Relaxed surfaces of Hf2MoHg (Fm-3m)

Miller indices refer to the conventional cell with roughly a = 6.8 Å. A slab's termination, or an adsorbate's site, needn't be the most stable one. Unless it was free, the lattice is the bulk crystal's, which may come from another functional.

A (110) slab (8 Hf, 4 Hg and 4 Mo atoms), relaxed in r2SCAN:
16
Lattice="4.7853 0 0 0 6.7675 0 0 0 22.178" pbc="T T F"
Hg 0 3.384 7.355
Mo 0 0 7.596
Hf 2.393 1.635 7.609
Hf 2.393 5.132 7.609
Hf 0 1.639 9.776
Mo 2.393 3.384 9.823
Hf 0 5.128 9.776
Hg 2.393 0 10.117
Hg 0 3.384 12.061
Mo 0 0 12.355
Hf 2.393 1.744 12.402
Hf 2.393 5.023 12.402
Hf 0 1.748 14.569
Mo 2.393 3.384 14.582
Hf 0 5.019 14.569
Hg 2.393 0 14.823

A (110) slab with H added as an adsorbate (1 H, 16 Hf, 8 Hg and 8 Mo atoms), relaxed in r2SCAN with the first 16 atoms held:
33
Lattice="4.7853 6.7675 0 -4.7853 6.7675 0 0 0 22.178" pbc="T T F"
Hg 0 3.384 6.105
Hg 0 10.151 6.105
Mo 0 0 6.346
Mo 0 6.767 6.346
Hf -2.393 5.132 6.359
Hf 2.393 5.132 6.359
Hf -2.393 8.403 6.359
Hf 2.393 8.403 6.359
Hf 0 1.639 8.526
Hf 0 5.128 8.526
Hf 0 8.407 8.526
Hf 0 11.896 8.526
Mo -2.393 3.384 8.573
Mo 2.393 3.384 8.573
Hg -2.393 6.767 8.867
Hg 2.393 6.767 8.867
Hg 0.001 10.151 10.83
Hg 0.043 3.383 10.852
Mo -0.006 0.012 11.09
Hf -2.393 5.02 11.148
Hf 2.403 5.041 11.137
Mo -0.006 6.755 11.091
Hf -2.382 8.494 11.137
Hf 2.393 8.515 11.147
Hf -0.019 1.722 13.32
Mo -2.383 3.384 13.328
Mo 2.361 3.384 13.309
Hf -0.018 5.052 13.315
Hf -0.007 8.538 13.356
Hf -0.008 11.762 13.357
Hg -2.42 6.769 13.566
Hg 2.369 6.767 13.566
H -0.865 10.149 14.432

A (110) slab with H added as an adsorbate (1 H, 16 Hf, 8 Hg and 8 Mo atoms), relaxed in r2SCAN with the first 16 atoms held:
33
Lattice="4.7853 6.7675 0 -4.7853 6.7675 0 0 0 22.178" pbc="T T F"
Hg 0 3.384 6.105
Hg 0 10.151 6.105
Mo 0 0 6.346
Mo 0 6.767 6.346
Hf -2.393 5.132 6.359
Hf 2.393 5.132 6.359
Hf -2.393 8.403 6.359
Hf 2.393 8.403 6.359
Hf 0 1.639 8.526
Hf 0 5.128 8.526
Hf 0 8.407 8.526
Hf 0 11.896 8.526
Mo -2.393 3.384 8.573
Mo 2.393 3.384 8.573
Hg -2.393 6.767 8.867
Hg 2.393 6.767 8.867
Hg 0 3.384 10.813
Hg 0 10.151 10.819
Mo 0 6.79 11.081
Mo 0 13.513 11.081
Hf -2.39 5.023 11.156
Hf 2.39 5.023 11.156
Hf -2.395 8.512 11.156
Hf 2.395 8.512 11.156
Hf 0 1.728 13.305
Hf 0 5.041 13.305
Hf 0 8.522 13.313
Hf 0 11.78 13.313
Mo -2.368 10.152 13.366
Mo 2.368 10.152 13.366
Hg -2.393 6.768 13.579
Hg 2.393 6.768 13.579
H 0 3.385 14.5
